Relaxed structures: C2/m SrBi2O4(100) on I41/amd TiO2(101)

3 cells of SrBi2O4(100) on 4 of TiO2(101), with [011] along [010]; the film is strained by +2.0% and −3.2% in the plane and +0.7% along its normal. The learned potential PET-MAD placed the film on the substrate, for up to three pairs of terminations. DFT then relaxed up to 6 Å on each side of the interface, with the rest of the substrate held and the rest of the film rigid, and the same atoms of each slab alone.

The strained slab of C2/m SrBi2O4(100) alone (24 Bi, 48 O and 12 Sr atoms), relaxed in r2SCAN+rVV10:
84
Lattice="-7.5706 0 0 0 -10.2416 0 0 0 30.24" pbc="T T F"
Bi -6.307 -8.761 6.945
Bi -1.26 -5.347 6.945
Bi -3.784 -1.933 6.945
O -4.516 -10.088 7.302
O -4.593 -7.524 7.278
O -7.04 -6.675 7.302
O -7.117 -4.11 7.278
O -1.993 -3.261 7.302
O -2.07 -0.696 7.278
Bi -2.751 -8.81 7.427
Bi -5.275 -5.396 7.427
Bi -0.227 -1.982 7.427
O -6.931 -9.205 8.829
O -1.883 -5.791 8.829
O -4.407 -2.377 8.829
O -2.795 -8.899 9.433
O -5.319 -5.485 9.433
O -0.271 -2.071 9.433
Sr -7.312 -6.856 10.017
Sr -2.265 -3.442 10.017
Sr -4.788 -0.029 10.017
Sr -0.892 -10.164 10.594
Sr -3.416 -6.75 10.594
Sr -5.939 -3.337 10.594
O -5.404 -8.12 11.198
O -0.356 -4.706 11.198
O -2.88 -1.292 11.198
O -1.289 -7.829 11.748
O -3.812 -4.415 11.748
O -6.336 -1.001 11.748
Bi -5.445 -8.21 13.208
Bi -0.398 -4.796 13.208
Bi -2.921 -1.382 13.208
O -3.604 -9.495 13.398
O -3.686 -6.926 13.355
O -6.127 -6.081 13.398
O -6.209 -3.512 13.355
O -1.08 -2.667 13.398
O -1.162 -0.098 13.355
Bi -1.873 -8.235 13.667
Bi -4.396 -4.821 13.667
Bi -6.92 -1.407 13.667
Bi -4.477 -10.093 16.572
Bi -7.001 -6.679 16.572
Bi -1.954 -3.265 16.572
O -2.75 -8.83 16.844
O -5.273 -5.416 16.844
O -0.226 -2.002 16.844
O -5.189 -7.986 16.885
O -0.141 -4.572 16.885
O -2.665 -1.158 16.885
Bi -0.908 -10.114 17.033
Bi -3.432 -6.7 17.033
Bi -5.955 -3.286 17.033
O -0.022 -7.084 18.489
O -2.546 -3.67 18.489
O -5.069 -0.256 18.489
O -0.965 -10.21 19.046
O -3.489 -6.796 19.046
O -6.012 -3.383 19.046
Sr -5.464 -8.163 19.659
Sr -0.417 -4.749 19.659
Sr -2.94 -1.335 19.659
Sr -1.574 -8.056 20.216
Sr -4.097 -4.642 20.216
Sr -6.621 -1.228 20.216
O -3.559 -9.428 20.831
O -6.083 -6.014 20.831
O -1.036 -2.6 20.831
O -7.008 -9.131 21.377
O -1.961 -5.718 21.377
O -4.485 -2.304 21.377
Bi -3.591 -9.503 22.844
Bi -6.114 -6.089 22.844
Bi -1.067 -2.675 22.844
O -1.83 -8.227 22.957
O -4.27 -7.375 22.977
O -4.354 -4.813 22.957
O -6.794 -3.961 22.977
O -6.877 -1.399 22.957
O -1.747 -0.547 22.977
Bi -0.025 -9.542 23.279
Bi -2.548 -6.128 23.279
Bi -5.072 -2.715 23.279
